Relaxed structures from a DFT study of the step HfCl4 → HfCl3* + Cl* on bare α-quartz SiO2(0001), closed by siloxane bridges

They can include metastable forms, forms that only their symmetry keeps from distorting, and reference structures, such as a clean host or a free molecule. Many lattices were held, and may come from another functional. Learned potentials proposed many of the starting structures, and made any amorphous part.

A slab (4 Cl, 14 H, 1 Hf, 77 O and 35 Si atoms), relaxed in r2SCAN+rVV10 with the first 56 atoms held:
131
Lattice="12.8783 0 0 -6.4392 11.153 0 0 0 21" pbc="T T F"
O 4.898 0.035 4.75
O 0.299 1.628 4.75
O 8.578 3.222 4.75
O 3.978 4.815 4.75
O -0.621 6.408 4.75
O 7.658 8.001 4.75
O 3.058 9.595 4.75
H 0.004 0.703 4.759
H 8.283 2.296 4.759
H 3.683 3.89 4.759
H -0.916 5.483 4.759
H 7.363 7.076 4.759
H 2.764 8.669 4.759
H -1.836 10.263 4.759
H 6.634 0.006 4.942
H 2.035 1.599 4.942
H 10.314 3.192 4.942
H 5.714 4.786 4.942
H 1.115 6.379 4.942
H -3.484 7.972 4.942
H 4.794 9.565 4.942
O 7.541 0.274 5.191
O 2.942 1.867 5.191
O -1.658 3.46 5.191
O 6.621 5.054 5.191
O 2.022 6.647 5.191
O -2.578 8.24 5.191
O 5.701 9.833 5.191
Si 4.106 0.968 5.848
Si -0.493 2.562 5.848
Si 7.786 4.155 5.848
Si 3.186 5.748 5.848
Si -1.413 7.342 5.848
Si 6.866 8.935 5.848
Si 2.267 10.528 5.848
O 9.677 0.514 6.447
O 5.077 2.107 6.447
O 0.478 3.7 6.447
O 8.757 5.293 6.447
O 4.157 6.887 6.447
O -0.442 8.48 6.447
O -5.042 10.073 6.447
O -0.869 1.538 7.041
O 7.41 3.131 7.041
O 2.81 4.724 7.041
O -1.789 6.317 7.041
O 6.49 7.911 7.041
O 1.891 9.504 7.041
O -2.709 11.097 7.041
Si 10.744 0.739 7.64
Si 6.144 2.333 7.64
Si 1.545 3.926 7.64
Si -3.054 5.519 7.64
Si 5.224 7.113 7.64
Si 0.625 8.706 7.64
Si -3.974 10.299 7.64
O 6.599 0.895 8.186
O 10.217 4.067 8.2
O 5.729 5.695 8.218
O 1.044 7.281 8.244
O 4.673 10.436 8.219
O 1.939 2.496 8.345
O -3.442 8.925 8.254
O -4.998 11.096 8.584
O 0.891 4.785 8.832
O 10.195 1.588 8.898
O 5.658 3.23 8.931
O -3.61 6.4 8.875
O 4.573 7.93 8.859
O 0.055 9.574 8.889
Si 1.59 1.302 9.396
Si 10.172 3.092 9.475
Si 5.741 4.753 9.521
Si 0.96 6.251 9.48
Si -3.549 7.894 9.479
Si 4.579 9.42 9.46
Si 0.107 11.078 9.459
O 5.247 0.172 10.405
O 7.783 0.27 10.448
O 0.338 1.612 10.387
O 8.855 3.173 10.418
O -1.486 3.529 10.442
O 2.249 6.488 10.424
O 8.021 8.11 10.404
O -2.289 8.208 10.445
O 3.269 9.534 10.417
O 5.828 9.711 10.439
O 2.709 0.771 10.466
O 6.987 5.157 10.488
O -0.319 6.402 10.464
O 4.568 5.076 10.58
O 3.209 3.1 10.961
Si 2.967 1.723 11.732
Si 3.973 4.229 11.828
Si 5.222 0.008 12.012
Si 0.366 1.411 12.025
Si 8.845 3.085 12.046
Si 2.423 6.586 12.038
Si 8.052 7.931 12.024
Si 3.255 9.348 12.041
Si 5.977 9.808 12.047
Si 7.953 0.371 12.058
Si -1.355 3.588 12.06
Si 7.148 5.27 12.105
Si -0.327 6.268 12.092
Si -2.148 8.402 12.05
O 8.312 6.366 12.339
O 3.397 7.799 12.417
O -1.148 9.614 12.386
O -5.961 11.027 12.435
O 8.966 1.533 12.472
O -0.307 4.711 12.496
O -0.918 2.143 12.62
O 7.522 3.785 12.598
O 2.948 5.189 12.618
O 6.673 8.48 12.613
O 1.943 10.079 12.616
O 6.498 0.768 12.689
O 4.017 0.881 12.658
O 1.703 2.028 12.679
O 10.076 3.902 12.678
O 0.996 6.944 12.698
O -1.603 7.032 12.685
O -3.596 8.76 12.657
O 4.534 10.067 12.702
O 4.853 3.324 12.822
Cl 5.712 5.936 13.373
Hf 5.136 2.168 14.442
Cl -1.442 11.138 15.348
Cl 7.058 2.895 15.505
Cl 3.441 3.149 15.654

A slab (4 Cl, 14 H, 1 Hf, 77 O and 35 Si atoms), relaxed in rev-vdW-DF2 with the first 56 atoms held:
131
Lattice="12.8783 0 0 -6.4392 11.153 0 0 0 21" pbc="T T F"
O 4.898 0.035 4.75
O 0.299 1.628 4.75
O 8.578 3.222 4.75
O 3.978 4.815 4.75
O -0.621 6.408 4.75
O 7.658 8.001 4.75
O 3.058 9.595 4.75
H 0.004 0.703 4.759
H 8.283 2.296 4.759
H 3.683 3.89 4.759
H -0.916 5.483 4.759
H 7.363 7.076 4.759
H 2.764 8.669 4.759
H -1.836 10.263 4.759
H 6.634 0.006 4.942
H 2.035 1.599 4.942
H 10.314 3.192 4.942
H 5.714 4.786 4.942
H 1.115 6.379 4.942
H -3.484 7.972 4.942
H 4.794 9.565 4.942
O 7.541 0.274 5.191
O 2.942 1.867 5.191
O -1.658 3.46 5.191
O 6.621 5.054 5.191
O 2.022 6.647 5.191
O -2.578 8.24 5.191
O 5.701 9.833 5.191
Si 4.106 0.968 5.848
Si -0.493 2.562 5.848
Si 7.786 4.155 5.848
Si 3.186 5.748 5.848
Si -1.413 7.342 5.848
Si 6.866 8.935 5.848
Si 2.267 10.528 5.848
O 9.677 0.514 6.447
O 5.077 2.107 6.447
O 0.478 3.7 6.447
O 8.757 5.293 6.447
O 4.157 6.887 6.447
O -0.442 8.48 6.447
O -5.042 10.073 6.447
O -0.869 1.538 7.041
O 7.41 3.131 7.041
O 2.81 4.724 7.041
O -1.789 6.317 7.041
O 6.49 7.911 7.041
O 1.891 9.504 7.041
O -2.709 11.097 7.041
Si 10.744 0.739 7.64
Si 6.144 2.333 7.64
Si 1.545 3.926 7.64
Si -3.054 5.519 7.64
Si 5.224 7.113 7.64
Si 0.625 8.706 7.64
Si -3.974 10.299 7.64
O 6.605 0.882 8.188
O 10.223 4.053 8.198
O 5.738 5.683 8.22
O 1.049 7.266 8.239
O 4.678 10.419 8.211
O 1.954 2.486 8.348
O -3.432 8.916 8.26
O -5.013 11.085 8.6
O 10.198 1.573 8.926
O 0.881 4.77 8.856
O -3.615 6.387 8.899
O 4.572 7.915 8.886
O 0.052 9.56 8.915
O 5.657 3.218 8.957
Si 1.586 1.299 9.422
Si 10.173 3.093 9.5
Si 5.748 4.754 9.548
Si 0.957 6.25 9.501
Si -3.552 7.892 9.506
Si 4.579 9.421 9.482
Si 0.105 11.077 9.487
O 5.235 0.174 10.44
O 0.32 1.624 10.412
O 8.842 3.168 10.447
O 2.259 6.502 10.445
O 8.007 8.107 10.437
O 3.256 9.535 10.443
O 7.789 0.284 10.481
O 2.69 0.741 10.513
O -1.484 3.557 10.475
O 7.006 5.169 10.519
O -0.329 6.403 10.496
O -2.285 8.216 10.48
O 5.833 9.735 10.468
O 4.578 5.095 10.627
O 3.245 3.081 10.96
Si 2.972 1.717 11.774
Si 3.973 4.221 11.871
Si 5.222 0.003 12.06
Si 7.952 0.373 12.106
Si 0.366 1.424 12.063
Si 8.839 3.086 12.088
Si -1.359 3.6 12.107
Si -0.325 6.274 12.138
Si 2.427 6.591 12.073
Si 8.043 7.935 12.072
Si -2.151 8.402 12.099
Si 3.254 9.351 12.08
Si 5.975 9.824 12.09
Si 7.133 5.271 12.155
O 8.312 6.365 12.409
O -1.117 9.599 12.441
O 8.988 1.528 12.53
O 3.432 7.793 12.461
O -5.932 11.032 12.488
O 7.493 3.767 12.647
O -0.282 4.708 12.557
O 3.991 0.843 12.728
O 6.493 0.787 12.745
O -0.942 2.135 12.668
O 1.701 2.077 12.718
O 10.064 3.932 12.73
O 2.918 5.172 12.659
O -1.623 7.016 12.743
O 0.998 6.981 12.742
O 6.647 8.473 12.664
O -3.604 8.786 12.709
O 1.922 10.063 12.667
O 4.525 10.106 12.749
O 4.819 3.299 12.899
Cl 5.69 5.927 13.441
Hf 5.101 2.16 14.542
Cl -1.422 11.116 15.431
Cl 7.005 2.949 15.605
Cl 3.371 3.101 15.748

A slab (4 Cl, 14 H, 1 Hf, 77 O and 35 Si atoms), relaxed in PBEsol with the first 56 atoms held:
131
Lattice="12.8783 0 0 -6.4392 11.153 0 0 0 21" pbc="T T F"
O 4.898 0.035 4.75
O 0.299 1.628 4.75
O 8.578 3.222 4.75
O 3.978 4.815 4.75
O -0.621 6.408 4.75
O 7.658 8.001 4.75
O 3.058 9.595 4.75
H 0.004 0.703 4.759
H 8.283 2.296 4.759
H 3.683 3.89 4.759
H -0.916 5.483 4.759
H 7.363 7.076 4.759
H 2.764 8.669 4.759
H -1.836 10.263 4.759
H 6.634 0.006 4.942
H 2.035 1.599 4.942
H 10.314 3.192 4.942
H 5.714 4.786 4.942
H 1.115 6.379 4.942
H -3.484 7.972 4.942
H 4.794 9.565 4.942
O 7.541 0.274 5.191
O 2.942 1.867 5.191
O -1.658 3.46 5.191
O 6.621 5.054 5.191
O 2.022 6.647 5.191
O -2.578 8.24 5.191
O 5.701 9.833 5.191
Si 4.106 0.968 5.848
Si -0.493 2.562 5.848
Si 7.786 4.155 5.848
Si 3.186 5.748 5.848
Si -1.413 7.342 5.848
Si 6.866 8.935 5.848
Si 2.267 10.528 5.848
O 9.677 0.514 6.447
O 5.077 2.107 6.447
O 0.478 3.7 6.447
O 8.757 5.293 6.447
O 4.157 6.887 6.447
O -0.442 8.48 6.447
O -5.042 10.073 6.447
O -0.869 1.538 7.041
O 7.41 3.131 7.041
O 2.81 4.724 7.041
O -1.789 6.317 7.041
O 6.49 7.911 7.041
O 1.891 9.504 7.041
O -2.709 11.097 7.041
Si 10.744 0.739 7.64
Si 6.144 2.333 7.64
Si 1.545 3.926 7.64
Si -3.054 5.519 7.64
Si 5.224 7.113 7.64
Si 0.625 8.706 7.64
Si -3.974 10.299 7.64
O 6.596 0.895 8.213
O 10.22 4.067 8.221
O 5.724 5.694 8.239
O 4.683 10.434 8.231
O 1.048 7.278 8.257
O -3.437 8.928 8.279
O 1.96 2.503 8.361
O -4.99 11.107 8.599
O 0.879 4.781 8.841
O 10.191 1.583 8.91
O 5.647 3.227 8.939
O -3.618 6.4 8.883
O 4.569 7.929 8.87
O 0.048 9.57 8.9
Si 1.617 1.311 9.431
Si 10.175 3.089 9.506
Si 5.746 4.746 9.55
Si 0.961 6.248 9.503
Si -3.55 7.891 9.51
Si 4.589 9.422 9.486
Si 0.104 11.072 9.495
O 0.351 1.627 10.419
O 2.263 6.483 10.445
O 8.014 8.093 10.446
O 3.275 9.534 10.45
O 5.243 0.147 10.459
O 7.793 0.259 10.484
O 2.726 0.759 10.512
O 8.852 3.152 10.456
O -1.477 3.527 10.48
O 7.028 5.137 10.493
O -0.323 6.389 10.497
O -2.281 8.196 10.483
O 5.848 9.708 10.468
O 4.604 5.079 10.655
O 3.276 3.088 10.988
Si 3.003 1.72 11.787
Si 3.994 4.224 11.912
Si 7.958 0.349 12.105
Si 0.396 1.41 12.061
Si 8.849 3.062 12.092
Si -1.349 3.571 12.108
Si 7.148 5.244 12.123
Si -0.32 6.252 12.133
Si 2.424 6.58 12.069
Si 8.053 7.91 12.074
Si -2.148 8.374 12.099
Si 3.274 9.34 12.08
Si 5.993 9.804 12.086
Si -1.205 11.128 12.076
O 8.316 6.339 12.401
O 8.987 1.507 12.531
O 3.427 7.781 12.458
O -1.123 9.572 12.452
O -5.919 11.016 12.476
O 7.502 3.751 12.644
O -0.286 4.69 12.553
O 4.009 0.826 12.737
O -0.91 2.118 12.672
O 1.727 2.051 12.731
O 10.077 3.892 12.74
O 2.921 5.173 12.672
O -1.615 6.991 12.741
O 0.998 6.958 12.742
O 6.664 8.458 12.672
O -3.595 8.746 12.722
O 1.947 10.05 12.672
O 6.507 0.748 12.757
O 4.548 10.077 12.755
O 4.78 3.28 12.969
Cl 5.678 5.905 13.362
Hf 5.057 2.11 14.574
Cl -1.423 11.064 15.42
Cl 6.953 2.904 15.617
Cl 3.367 3.003 15.844
